Relaxed crystal structures

Mg3ZnS4 (P-43m), relaxed in r2SCAN:
{"group": "P-43m", "cell": {"a": 5.594}, "sites": [["Mg", "3c", 0, 0.5, 0.5], ["Zn", "1a", 0, 0, 0], ["S", "4e", 0.2437, 0.2437, 0.2437]]}

Rb2MgZnF6 (P4/mmm), relaxed in r2SCAN:
{"group": "P4/mmm", "cell": {"a": 5.776, "c": 4.083}, "sites": [["Rb", "2e", 0, 0.5, 0.5], ["Mg", "1a", 0, 0, 0], ["Zn", "1c", 0.5, 0.5, 0], ["F", "1b", 0, 0, 0.5], ["F", "1d", 0.5, 0.5, 0.5], ["F", "4j", 0.2472, 0.2472, 0]]}

K2ZnSb(SH)S3 (P-1), relaxed in r2SCAN:
{"group": "P-1", "cell": {"a": 7.101, "b": 7.383, "c": 8.703, "alpha": 78.2, "beta": 89.04, "gamma": 86.51}, "sites": [["K", "2i", 0.205, 0.154, 0.0563], ["K", "2i", 0.268, 0.8866, 0.5828], ["Zn", "2i", 0.2617, 0.6241, 0.2147], ["Sb", "2i", 0.2523, 0.395, 0.6188], ["H", "2i", 0.4009, 0.6319, 0.9069], ["S", "2i", 0.0062, 0.8049, 0.2948], ["S", "2i", 0.2192, 0.6129, 0.9501], ["S", "2i", 0.3041, 0.3216, 0.3589], ["S", "2i", 0.4956, 0.1804, 0.7573]]}

RbLuZnSe3 (Cmcm), relaxed in r2SCAN:
{"group": "Cmcm", "cell": {"a": 4.077, "b": 15.313, "c": 10.768}, "sites": [["Rb", "4c", 0, 0.2555, 0.25], ["Lu", "4a", 0, 0, 0], ["Zn", "4c", 0, 0.5384, 0.25], ["Se", "4c", 0, 0.9406, 0.25], ["Se", "8f", 0, 0.3796, 0.5578]]}

K2ZnGeH(SH)S3 (P-1), relaxed in r2SCAN:
{"group": "P-1", "cell": {"a": 6.978, "b": 7.587, "c": 8.653, "alpha": 77.29, "beta": 88.92, "gamma": 86.02}, "sites": [["K", "2i", 0.2037, 0.1647, 0.0556], ["K", "2i", 0.2686, 0.8642, 0.5905], ["Zn", "2i", 0.2615, 0.6298, 0.2259], ["Ge", "2i", 0.2502, 0.329, 0.6147], ["H", "2i", 0.2222, 0.5218, 0.639], ["H", "2i", 0.4104, 0.6275, 0.9192], ["S", "2i", 0.006, 0.8196, 0.2959], ["S", "2i", 0.2245, 0.6135, 0.9607], ["S", "2i", 0.2944, 0.3294, 0.3614], ["S", "2i", 0.4946, 0.1756, 0.7535]]}

Rb2MgZnF6 (Fm-3m), relaxed in r2SCAN:
{"group": "Fm-3m", "cell": {"a": 8.165}, "sites": [["Rb", "8c", 0.25, 0.25, 0.25], ["Mg", "4a", 0, 0, 0], ["Zn", "4b", 0.5, 0.5, 0.5], ["F", "24e", 0.2475, 0, 0]]}
